Relaxed structures: P21/m HfS3(001) on R-3c Ga2O3(01-12)

3 cells of HfS3(001) on 2 of Ga2O3(01-12), with [100] along [2-1-10]; the film is strained by −1.2% and −2.2% in the plane and +1.2% along its normal. The learned potential PET-MAD placed the film on the substrate, for up to three pairs of terminations. DFT then relaxed up to 6 Å on each side of the interface, with the rest of the substrate held and the rest of the film rigid, and the same atoms of each slab alone.

The interface (40 Ga, 18 Hf, 60 O and 54 S atoms), relaxed in r2SCAN+rVV10:
172
Lattice="4.9855 0 0 0 10.6395 0 0 0 57.6" pbc="T T F"
O 1.763 0.865 7.223
O 0.734 3.525 7.223
O 1.763 6.185 7.223
O 0.734 8.844 7.223
Ga 2.32 2.64 7.648
Ga 0.178 5.299 7.647
Ga 2.32 7.96 7.648
Ga 0.178 10.618 7.647
O 4.029 1.434 8.212
O 3.454 4.095 8.212
O 4.029 6.754 8.212
O 3.454 9.415 8.212
Ga 2.539 0.275 9.024
Ga 4.943 2.933 9.023
Ga 2.539 5.594 9.024
Ga 4.943 8.253 9.023
O 1.713 2.186 9.455
O 0.785 4.846 9.454
O 1.713 7.506 9.455
O 0.785 10.166 9.454
O 3.261 0.429 10.809
O 4.22 3.087 10.808
O 3.261 5.749 10.809
O 4.22 8.406 10.808
Ga 2.491 2.326 11.18
Ga 0.003 4.985 11.178
Ga 2.491 7.646 11.18
Ga 0.003 10.305 11.178
O 0.98 1.133 11.937
O 1.513 3.793 11.937
O 0.98 6.453 11.937
O 1.513 9.113 11.937
Ga 0 2.605 12.701
Ga 2.493 5.265 12.701
Ga 0 7.925 12.701
Ga 2.493 10.585 12.701
O 3.249 1.842 13.038
O 4.229 4.502 13.038
O 3.249 7.162 13.038
O 4.229 9.821 13.038
O 1.736 0.101 14.466
O 0.756 2.76 14.466
O 1.736 5.42 14.466
O 0.756 8.08 14.466
Ga 2.493 1.997 14.803
Ga 0 4.657 14.803
Ga 2.493 7.317 14.803
Ga 0 9.977 14.803
O 4.005 0.809 15.568
O 3.473 3.469 15.568
O 4.005 6.129 15.568
O 3.473 8.789 15.568
Ga 0 2.281 16.332
Ga 2.493 4.941 16.332
Ga 0 7.601 16.332
Ga 2.493 10.261 16.332
O 1.736 1.518 16.669
O 0.756 4.178 16.669
O 1.736 6.838 16.669
O 0.756 9.498 16.669
O 4.229 2.437 18.097
O 3.249 5.097 18.097
O 4.229 7.756 18.097
O 3.249 10.416 18.097
Ga 2.493 1.674 18.434
Ga 0 4.333 18.434
Ga 2.493 6.993 18.434
Ga 0 9.653 18.434
O 0.982 0.482 19.177
O 1.511 3.139 19.17
O 0.98 5.804 19.165
O 1.513 8.466 19.173
Ga 4.984 1.941 19.946
Ga 2.498 4.603 19.924
Ga 0.001 7.272 19.932
Ga 2.491 9.93 19.952
O 3.254 1.19 20.328
O 4.225 3.846 20.312
O 3.257 6.515 20.305
O 4.223 9.178 20.322
O 1.724 4.736 21.632
O 0.767 7.4 21.648
O 0.77 2.074 21.672
O 1.726 10.059 21.683
Ga 2.517 1.329 22.116
Ga 4.972 3.998 22.081
Ga 2.519 6.69 22.071
Ga 4.954 9.336 22.106
O 4.011 0.17 22.945
O 3.475 2.821 22.924
O 4.018 5.478 22.881
O 3.463 8.146 22.908
Ga 2.365 4.326 23.426
Ga 0.141 1.671 23.512
Ga 0.139 6.958 23.462
Ga 2.349 9.624 23.533
O 1.756 6.102 23.824
O 1.726 0.769 23.896
O 0.778 3.462 23.854
O 0.74 8.729 23.862
S 4.624 2.184 26.346
S 4.604 5.85 26.302
S 2.8 9.35 26.276
S 2.555 2.288 26.558
S 2.539 5.796 26.617
S 4.851 9.368 26.635
Hf 3.663 0.487 28.033
Hf 3.698 4.034 28.014
Hf 3.688 7.577 28.028
S 1.181 0.489 28.965
S 1.194 4.032 28.956
S 1.194 7.58 28.964
S 3.69 2.267 29.898
S 3.696 5.801 29.899
S 3.668 9.35 29.906
Hf 1.191 2.26 30.836
Hf 1.191 5.806 30.836
Hf 1.191 9.352 30.836
S 0.149 0.505 32.401
S 2.223 0.475 32.406
S 2.223 4.021 32.406
S 0.149 4.051 32.401
S 0.149 7.598 32.401
S 2.223 7.567 32.406
S 3.556 2.247 35.494
S 1.484 2.266 35.505
S 1.484 5.812 35.505
S 3.556 5.793 35.494
S 3.556 9.34 35.494
S 1.484 9.358 35.505
Hf 2.526 0.484 37.068
Hf 2.526 4.03 37.068
Hf 2.526 7.577 37.068
S 0.034 0.486 37.997
S 0.034 4.033 37.997
S 0.034 7.579 37.997
S 2.53 2.257 38.937
S 2.53 5.803 38.937
S 2.53 9.35 38.937
Hf 0.038 2.26 39.867
Hf 0.038 5.806 39.867
Hf 0.038 9.352 39.867
S 1.07 0.475 41.436
S 3.982 0.505 41.431
S 1.07 4.021 41.436
S 3.982 4.051 41.431
S 1.07 7.567 41.436
S 3.982 7.598 41.431
S 2.403 2.247 44.524
S 0.332 2.266 44.536
S 0.332 5.812 44.536
S 2.403 5.793 44.524
S 2.403 9.34 44.524
S 0.332 9.358 44.536
Hf 1.373 0.484 46.098
Hf 1.373 4.03 46.098
Hf 1.373 7.577 46.098
S 3.867 0.482 47.019
S 3.867 4.029 47.019
S 3.867 7.575 47.019
S 1.374 2.256 47.957
S 1.374 5.802 47.957
S 1.374 9.349 47.957
Hf 3.867 2.257 48.882
Hf 3.867 5.804 48.882
Hf 3.867 9.35 48.882
S 2.822 0.492 50.441
S 2.822 4.038 50.441
S 2.822 7.585 50.441
S 4.897 0.475 50.453
S 4.897 4.021 50.453
S 4.897 7.568 50.453

The strained slab of P21/m HfS3(001) alone (18 Hf and 54 S atoms), relaxed in r2SCAN+rVV10:
72
Lattice="4.9855 0 0 0 10.6395 0 0 0 38.4" pbc="T T F"
S 2.649 2.27 7.201
S 4.732 2.265 7.196
S 2.648 5.817 7.202
S 4.731 5.812 7.194
S 2.648 9.363 7.202
S 4.731 9.358 7.195
Hf 3.693 0.494 8.765
Hf 3.693 4.041 8.765
Hf 3.693 7.587 8.765
S 1.2 0.494 9.698
S 1.2 4.041 9.698
S 1.2 7.587 9.698
S 3.693 2.268 10.639
S 3.693 5.814 10.639
S 3.693 9.361 10.639
Hf 1.2 2.267 11.57
Hf 1.2 5.813 11.57
Hf 1.2 9.359 11.57
S 0.159 0.512 13.135
S 2.233 0.482 13.14
S 2.233 4.028 13.14
S 0.159 4.058 13.135
S 0.159 7.605 13.135
S 2.233 7.574 13.14
S 1.494 2.273 16.24
S 3.566 2.254 16.228
S 1.494 5.819 16.24
S 3.566 5.8 16.228
S 3.566 9.347 16.228
S 1.494 9.366 16.24
Hf 2.535 0.491 17.802
Hf 2.535 4.037 17.802
Hf 2.535 7.584 17.802
S 0.044 0.493 18.73
S 0.044 4.04 18.73
S 0.044 7.586 18.73
S 2.539 2.264 19.671
S 2.539 5.81 19.671
S 2.539 9.357 19.671
Hf 0.047 2.267 20.601
Hf 0.047 5.813 20.601
Hf 0.047 9.359 20.601
S 1.079 0.482 22.17
S 3.991 0.512 22.165
S 1.079 4.028 22.17
S 3.991 4.058 22.165
S 1.079 7.574 22.17
S 3.991 7.605 22.165
S 0.341 2.273 25.27
S 2.413 2.254 25.258
S 0.341 5.819 25.27
S 2.413 5.8 25.258
S 2.413 9.347 25.258
S 0.341 9.366 25.27
Hf 1.382 0.491 26.832
Hf 1.382 4.037 26.832
Hf 1.382 7.584 26.832
S 3.876 0.489 27.753
S 3.876 4.036 27.753
S 3.876 7.582 27.753
S 1.383 2.263 28.691
S 1.383 5.809 28.691
S 1.383 9.356 28.691
Hf 3.876 2.264 29.616
Hf 3.876 5.811 29.616
Hf 3.876 9.357 29.616
S 2.831 0.499 31.175
S 4.906 0.482 31.188
S 2.831 4.045 31.175
S 4.906 4.028 31.188
S 2.831 7.592 31.175
S 4.906 7.575 31.188
